Relaxed structures from a DFT study of these cases:
- Si on Ni's site in NiSi2 (Fm-3m)
- Si on Ni's site paired with interstitial Ni in NiSi2 (Fm-3m)
- interstitial Si in NiSi2 (Fm-3m)
- Ni vacancy in NiSi2 (Fm-3m)
- Si vacancy in NiSi2 (Fm-3m)
- Ni on Si's site in NiSi2 (Fm-3m)

They can include metastable forms and reference structures, such as a clean host or a free molecule. Learned potentials proposed many of the starting structures, and made any amorphous part.

A periodic cell (Ni33Si63), relaxed in r2SCAN:
96
Lattice="-10.7722 0 0 0 0 -10.7722 0 -10.7722 0" pbc="T T T"
Ni -8.084 -8.075 -10.764
Ni -10.768 -5.391 -10.764
Si -1.381 -9.461 -9.461
Si -6.697 -4.005 -9.461
Si -9.434 -9.434 -9.434
Si -6.74 -9.419 -9.418
Si -4.045 -9.424 -9.423
Si -6.724 -6.725 -9.434
Si -4.04 -6.733 -9.422
Si -1.355 -6.741 -9.434
Si -9.417 -4.032 -9.434
Si -4.034 -4.042 -9.424
Si -1.339 -4.048 -9.418
Si -1.344 -1.353 -9.424
Si -9.426 -1.347 -9.422
Si -6.735 -1.341 -9.423
Si -4.039 -1.347 -9.43
Si -9.425 -6.733 -9.278
Ni -0.093 -8.172 -8.171
Ni -7.986 -5.294 -8.172
Ni -8.084 -10.764 -8.075
Ni -5.394 -8.075 -8.075
Ni -2.685 -5.391 -8.075
Ni -10.767 -2.702 -8.075
Ni -5.37 -2.678 -8.083
Ni -2.709 -0.017 -8.083
Si -6.724 -9.434 -6.724
Si -4.04 -9.422 -6.733
Si -1.355 -9.434 -6.74
Si -9.425 -9.279 -6.733
Ni -9.425 -6.733 -6.733
Si -6.88 -6.733 -6.733
Si -4.04 -6.733 -6.733
Si -1.2 -6.733 -6.733
Si -9.425 -4.188 -6.733
Si -6.724 -4.032 -6.741
Si -4.04 -4.044 -6.732
Si -1.355 -4.032 -6.725
Si -9.425 -1.347 -6.733
Si -6.737 -1.347 -6.733
Si -4.039 -1.347 -6.733
Si -1.342 -1.347 -6.733
Ni -10.768 -10.765 -5.39
Ni -2.685 -8.075 -5.39
Ni -5.394 -5.391 -5.39
Ni -8.083 -2.702 -5.39
Ni -2.709 -2.678 -5.382
Ni -5.37 -0.017 -5.382
Ni -7.986 -8.173 -5.293
Ni -0.093 -5.294 -5.294
Si -9.425 -6.733 -4.187
Si -6.697 -9.461 -4.005
Si -9.418 -9.435 -4.031
Si -4.034 -9.424 -4.042
Si -1.339 -9.419 -4.047
Si -6.724 -6.741 -4.031
Si -4.04 -6.733 -4.044
Si -1.355 -6.725 -4.031
Si -9.434 -4.032 -4.032
Si -6.74 -4.048 -4.047
Si -4.045 -4.043 -4.042
Si -1.381 -4.005 -4.005
Si -6.735 -1.353 -4.042
Si -9.425 -1.347 -4.044
Si -4.039 -1.347 -4.035
Si -1.344 -1.342 -4.042
Ni -10.768 -8.075 -2.701
Ni -5.37 -8.084 -2.677
Ni -8.084 -5.391 -2.702
Ni -2.709 -5.383 -2.677
Ni -5.386 -2.694 -2.693
Ni -0.004 -2.678 -2.677
Ni -8.075 -0.017 -2.677
Ni -2.693 0 -2.693
Si -1.344 -9.424 -1.352
Si -6.735 -4.042 -1.352
Si -9.425 -9.422 -1.347
Si -6.735 -9.424 -1.341
Si -4.039 -9.43 -1.346
Si -9.425 -6.733 -1.347
Si -6.737 -6.733 -1.347
Si -4.039 -6.733 -1.347
Si -1.342 -6.733 -1.347
Si -9.426 -4.044 -1.346
Si -4.039 -4.036 -1.347
Si -1.344 -4.043 -1.341
Si -9.425 -1.347 -1.347
Si -6.728 -1.347 -1.347
Si -4.039 -1.347 -1.347
Si -1.351 -1.347 -1.347
Ni -2.709 -8.084 -0.016
Ni -5.37 -5.383 -0.016
Ni -8.075 -2.678 -0.016
Ni -2.693 -2.694 0
Ni -5.386 -0.001 0
Ni -0.004 -0.016 -0.016

A periodic cell (Ni31Si65), relaxed in r2SCAN:
96
Lattice="-10.7722 0 0 0 0 -10.7722 0 -10.7722 0" pbc="T T T"
Si -9.362 -9.489 -9.488
Si -1.408 -9.489 -9.488
Si -9.362 -6.671 -9.488
Si -1.408 -6.67 -9.488
Si -6.719 -9.43 -9.43
Si -4.051 -9.43 -9.43
Si -6.719 -6.729 -9.43
Si -4.051 -6.729 -9.43
Si -9.42 -4.028 -9.43
Si -6.72 -4.028 -9.431
Si -4.05 -4.028 -9.431
Si -1.35 -4.028 -9.43
Si -9.421 -1.359 -9.43
Si -6.72 -1.359 -9.431
Si -4.051 -1.359 -9.431
Si -1.35 -1.359 -9.43
Ni -5.385 -8.079 -8.079
Si 0.001 -8.08 -8.079
Ni -8.044 -5.352 -8.079
Ni -2.726 -5.352 -8.079
Ni -5.385 -2.693 -8.079
Ni 0.001 -2.693 -8.079
Ni -8.044 -0.035 -8.079
Ni -2.726 -0.035 -8.079
Si -9.362 -9.489 -6.67
Si -1.408 -9.489 -6.67
Si -6.719 -9.43 -6.728
Si -4.051 -9.43 -6.728
Si -9.362 -6.671 -6.67
Si -6.719 -6.729 -6.728
Si -4.051 -6.729 -6.728
Si -1.408 -6.671 -6.67
Si -9.42 -4.028 -6.728
Si -6.72 -4.028 -6.727
Si -4.051 -4.028 -6.727
Si -1.35 -4.028 -6.728
Si -9.42 -1.359 -6.728
Si -6.72 -1.359 -6.727
Si -4.05 -1.359 -6.727
Si -1.35 -1.359 -6.728
Ni -8.044 -8.08 -5.352
Ni -2.726 -8.079 -5.352
Ni -10.771 -5.352 -5.352
Ni -5.385 -5.379 -5.378
Ni -8.071 -2.693 -5.378
Ni -2.7 -2.693 -5.378
Ni -5.385 -0.008 -5.378
Ni 0.001 -0.035 -5.352
Si -9.42 -9.431 -4.027
Si -6.72 -9.432 -4.028
Si -4.05 -9.432 -4.028
Si -1.35 -9.431 -4.027
Si -9.42 -6.729 -4.027
Si -6.72 -6.727 -4.028
Si -4.05 -6.727 -4.028
Si -1.35 -6.729 -4.027
Si -9.419 -4.028 -4.028
Si -6.73 -4.038 -4.038
Si -4.04 -4.038 -4.038
Si -1.351 -4.028 -4.028
Si -9.419 -1.359 -4.028
Si -1.351 -1.359 -4.028
Si -6.73 -1.349 -4.038
Si -4.04 -1.349 -4.038
Ni -5.385 -8.079 -2.693
Ni 0.001 -8.08 -2.693
Ni -8.07 -5.379 -2.693
Ni -2.7 -5.379 -2.693
Ni -5.385 -2.693 -2.693
Ni 0.001 -2.693 -2.693
Ni -8.07 -0.008 -2.693
Ni -2.7 -0.008 -2.693
Si -9.42 -9.43 -1.359
Si -6.72 -9.432 -1.358
Si -4.05 -9.432 -1.358
Si -1.35 -9.43 -1.359
Si -9.42 -6.729 -1.359
Si -6.72 -6.727 -1.358
Si -4.05 -6.727 -1.358
Si -1.35 -6.729 -1.359
Si -9.419 -4.028 -1.358
Si -1.351 -4.028 -1.358
Si -9.419 -1.359 -1.358
Si -1.351 -1.359 -1.358
Si -6.73 -4.038 -1.348
Si -4.04 -4.038 -1.348
Si -6.73 -1.349 -1.348
Si -4.04 -1.349 -1.348
Ni -8.044 -8.079 -0.034
Ni -2.727 -8.079 -0.034
Ni -5.385 -5.379 -0.008
Ni 0.001 -5.352 -0.034
Ni -8.071 -2.693 -0.008
Ni -2.7 -2.693 -0.008
Ni -5.385 -0.008 -0.008
Ni 0.001 -0.035 -0.035
